Relaxed structures: I4/mmm Hf3Te2(001) on C2/c PrNbO4(110)

7 cells of Hf3Te2(001) on 3 of PrNbO4(110), with [1-10] along [001]; the film is strained by +4.5% and −0.8% in the plane and −0.8% along its normal. The learned potential PET-MAD placed the film on the substrate, for up to three pairs of terminations. DFT then relaxed up to 6 Å on each side of the interface, with the rest of the substrate held and the rest of the film rigid, and the same atoms of each slab alone.

The interface (42 Hf, 24 Nb, 96 O, 24 Pr and 28 Te atoms), relaxed in r2SCAN+rVV10:
214
Lattice="5.19 0 0 -2.0449 18.9414 0 0 0 50.4" pbc="T T F"
O 1.425 0.03 6.906
O 4.203 6.344 6.906
O 1.791 12.657 6.906
Pr 2.651 4.464 7.224
Pr 0.239 10.778 7.224
Pr 3.017 17.092 7.224
O 3.517 2.287 7.538
O 1.105 8.601 7.538
O -1.307 14.915 7.538
O 0.988 2.909 7.854
O 3.767 9.223 7.854
O 1.355 15.537 7.854
Nb 2.38 0.923 8.18
Nb -0.031 7.237 8.18
Nb 2.747 13.551 8.18
O 1.302 5.902 8.489
O -1.109 12.216 8.489
O 1.669 18.53 8.489
O 3.822 4.452 9.14
O 1.411 10.766 9.14
O -1.001 17.08 9.14
Nb -0.152 3.012 9.354
Nb 2.627 9.325 9.354
Nb 0.215 15.639 9.354
O 1.301 1.081 9.767
O 4.08 7.394 9.767
O 1.668 13.708 9.767
O 3.948 1.767 10.291
O 1.536 8.081 10.291
O -0.876 14.394 10.291
O 1.002 3.74 10.61
O 3.78 10.054 10.61
O 1.369 16.368 10.61
Pr 2.392 5.818 10.704
Pr -0.02 12.132 10.704
Pr 2.759 18.445 10.704
Pr 2.214 2.137 12.009
Pr -0.197 8.451 12.009
Pr 2.581 14.765 12.009
O 3.615 4.179 12.073
O 1.203 10.493 12.073
O -1.209 16.806 12.073
O 0.727 6.174 12.495
O 3.506 12.488 12.495
O 1.094 18.802 12.495
O 0.544 0.533 12.819
O 3.322 6.847 12.819
O 0.91 13.161 12.819
Nb -0.381 4.852 13.317
Nb 2.398 11.166 13.317
Nb -0.014 17.48 13.317
O 0.814 3.46 13.566
O 3.592 9.774 13.566
O 1.181 16.087 13.566
O 3.431 2.107 14.115
O 1.02 8.421 14.115
O -1.392 14.735 14.115
Nb 4.626 0.715 14.365
Nb 2.214 7.029 14.365
Nb -0.197 13.343 14.365
O 3.701 5.034 14.862
O 1.29 11.348 14.862
O -1.122 17.662 14.862
O 1.106 5.707 15.186
O 3.885 12.021 15.186
O 1.473 18.335 15.186
O 0.631 1.389 15.609
O 3.409 7.702 15.609
O 0.997 14.016 15.609
Pr 2.031 3.43 15.672
Pr -0.381 9.744 15.672
Pr 2.398 16.058 15.672
Pr -0.564 6.075 16.945
Pr 2.214 12.388 16.945
Pr -0.197 18.702 16.945
O 3.248 1.803 17.008
O 0.836 8.116 17.008
O 3.615 14.43 17.008
O 0.36 3.798 17.431
O 3.139 10.112 17.431
O 0.727 16.425 17.431
O 2.955 4.471 17.755
O 0.544 10.784 17.755
O 3.322 17.098 17.755
Nb 4.443 2.476 18.252
Nb 2.031 8.79 18.252
Nb -0.381 15.103 18.252
O 0.447 1.084 18.502
O 3.226 7.397 18.502
O 0.814 13.711 18.502
O 0.653 6.045 19.051
O 3.431 12.359 19.051
O 1.02 18.673 19.051
Nb 1.848 4.653 19.3
Nb -0.564 10.967 19.3
Nb 2.214 17.281 19.3
O 3.335 2.658 19.798
O 0.923 8.972 19.798
O -1.489 15.286 19.798
O 0.74 3.331 20.122
O 3.518 9.645 20.122
O 1.106 15.958 20.122
O 3.046 5.32 20.536
O 0.634 11.635 20.536
O -1.777 17.95 20.533
Pr 1.663 1.056 20.615
Pr -0.753 7.372 20.624
Pr 2.026 13.681 20.617
Pr 4.279 3.684 21.868
Pr 1.848 10.011 21.88
Pr -0.561 16.316 21.865
O 0.438 5.755 22
O 3.218 12.066 21.989
O 0.81 18.375 21.976
O -0.039 1.42 22.301
O 2.733 7.758 22.323
O 0.32 14.053 22.317
O 2.614 2.098 22.779
O 0.174 8.431 22.786
O 2.957 14.741 22.765
Nb 4.032 0.178 23.201
Nb 1.632 6.489 23.225
Nb -0.806 12.817 23.229
O 2.817 5.016 23.391
O 0.366 11.335 23.414
O 3.172 17.655 23.397
O 0.239 3.582 24.068
O 2.94 9.934 24.102
O 0.544 16.23 24.06
Nb 1.849 14.859 24.34
Nb 1.55 2.23 24.382
Nb -0.926 8.586 24.357
O 2.908 0.312 24.716
O 0.535 6.613 24.745
O 3.207 12.955 24.71
O 0.378 0.896 25.044
O 3.167 7.201 25.006
O 0.661 13.521 25
Pr 4.05 5.005 25.282
Pr 1.555 11.354 25.341
Pr -0.811 17.652 25.304
O 2.792 15.74 25.63
O 2.522 3.1 25.673
O 0.036 9.449 25.661
Te 3.34 0.314 28.377
Te 0.807 3.032 28.401
Te 0.988 8.423 28.41
Te 3.686 11.135 28.395
Te 1.155 13.847 28.402
Te 3.47 5.756 28.479
Te -1.373 16.525 28.473
Hf 0.744 0.324 29.727
Hf 3.401 3.012 29.717
Hf 3.588 8.449 29.728
Hf 1.077 11.133 29.747
Hf -1.443 13.832 29.726
Hf 0.891 5.726 29.762
Hf 1.232 16.555 29.751
Hf 3.339 0.329 31.402
Hf 0.809 3.009 31.407
Hf 3.497 5.726 31.43
Hf 0.995 8.432 31.412
Hf 3.664 11.138 31.405
Hf 1.153 13.845 31.407
Hf -1.358 16.552 31.426
Hf 0.751 0.315 33.105
Hf 3.425 3.021 33.105
Hf 0.908 5.727 33.105
Hf 3.582 8.433 33.105
Hf 1.066 11.139 33.105
Hf -1.451 13.845 33.105
Hf 1.223 16.551 33.105
Te 3.344 0.312 34.407
Te 0.828 3.018 34.407
Te 3.501 5.724 34.407
Te 0.985 8.43 34.407
Te 3.658 11.136 34.407
Te 1.142 13.841 34.407
Te -1.374 16.547 34.407
Te 0.751 0.312 37.488
Te 3.424 3.018 37.488
Te 0.908 5.723 37.488
Te 3.582 8.43 37.488
Te 1.065 11.135 37.488
Te -1.451 13.841 37.488
Te 1.222 16.547 37.488
Hf 3.349 0.315 38.79
Hf 0.832 3.021 38.79
Hf 3.506 5.726 38.79
Hf 0.99 8.432 38.79
Hf 3.663 11.138 38.79
Hf 1.147 13.844 38.79
Hf -1.37 16.55 38.79
Hf 0.753 0.313 40.462
Hf 3.427 3.019 40.462
Hf 0.911 5.725 40.462
Hf 3.584 8.431 40.462
Hf 1.068 11.137 40.462
Hf -1.449 13.843 40.462
Hf 1.225 16.549 40.462
Hf 3.347 0.312 42.125
Hf 0.831 3.018 42.125
Hf 3.504 5.724 42.125
Hf 0.988 8.43 42.125
Hf 3.661 11.136 42.125
Hf 1.145 13.842 42.125
Hf -1.372 16.548 42.125
Te 0.752 0.309 43.431
Te 3.426 3.015 43.431
Te 0.909 5.721 43.431
Te 3.583 8.427 43.431
Te 1.067 11.133 43.431
Te -1.45 13.839 43.431
Te 1.224 16.545 43.431

The strained slab of I4/mmm Hf3Te2(001) alone (42 Hf and 28 Te atoms), relaxed in r2SCAN+rVV10:
70
Lattice="5.19 0 0 -2.0449 18.9414 0 0 0 28" pbc="T T F"
Te 3.416 0.323 6.476
Te 0.9 3.029 6.476
Te 3.574 5.735 6.476
Te 1.057 8.441 6.476
Te 3.731 11.147 6.476
Te 1.214 13.853 6.476
Te -1.302 16.558 6.476
Hf 0.821 0.323 7.801
Hf 3.495 3.029 7.801
Hf 0.979 5.735 7.801
Hf 3.652 8.441 7.801
Hf 1.136 11.147 7.801
Hf -1.381 13.852 7.801
Hf 1.293 16.559 7.801
Hf 3.415 0.324 9.468
Hf 0.901 3.027 9.468
Hf 3.574 5.735 9.468
Hf 1.057 8.441 9.468
Hf 3.732 11.145 9.468
Hf 1.213 13.853 9.468
Hf -1.301 16.556 9.468
Hf 0.822 0.324 11.158
Hf 3.495 3.03 11.158
Hf 0.979 5.736 11.158
Hf 3.653 8.441 11.158
Hf 1.136 11.147 11.158
Hf -1.38 13.853 11.158
Hf 1.293 16.559 11.158
Te 3.415 0.32 12.46
Te 0.898 3.026 12.46
Te 3.572 5.732 12.46
Te 1.056 8.438 12.46
Te 3.729 11.144 12.46
Te 1.213 13.85 12.46
Te -1.304 16.556 12.46
Te 0.822 0.32 15.541
Te 3.495 3.026 15.541
Te 0.979 5.732 15.541
Te 3.652 8.438 15.541
Te 1.136 11.144 15.541
Te -1.38 13.85 15.541
Te 1.293 16.556 15.541
Hf 3.42 0.323 16.844
Hf 0.903 3.029 16.844
Hf 3.577 5.735 16.844
Hf 1.06 8.441 16.844
Hf 3.734 11.147 16.844
Hf 1.217 13.853 16.844
Hf -1.299 16.559 16.844
Hf 0.824 0.322 18.516
Hf 3.498 3.028 18.516
Hf 0.981 5.734 18.516
Hf 3.655 8.439 18.516
Hf 1.138 11.145 18.516
Hf -1.378 13.851 18.516
Hf 1.296 16.557 18.516
Hf 3.418 0.321 20.178
Hf 0.901 3.027 20.178
Hf 3.575 5.733 20.178
Hf 1.058 8.439 20.178
Hf 3.732 11.145 20.178
Hf 1.216 13.851 20.178
Hf -1.301 16.556 20.178
Te 0.823 0.318 21.485
Te 3.497 3.024 21.485
Te 0.98 5.73 21.485
Te 3.654 8.436 21.485
Te 1.137 11.142 21.485
Te -1.379 13.848 21.485
Te 1.294 16.553 21.485
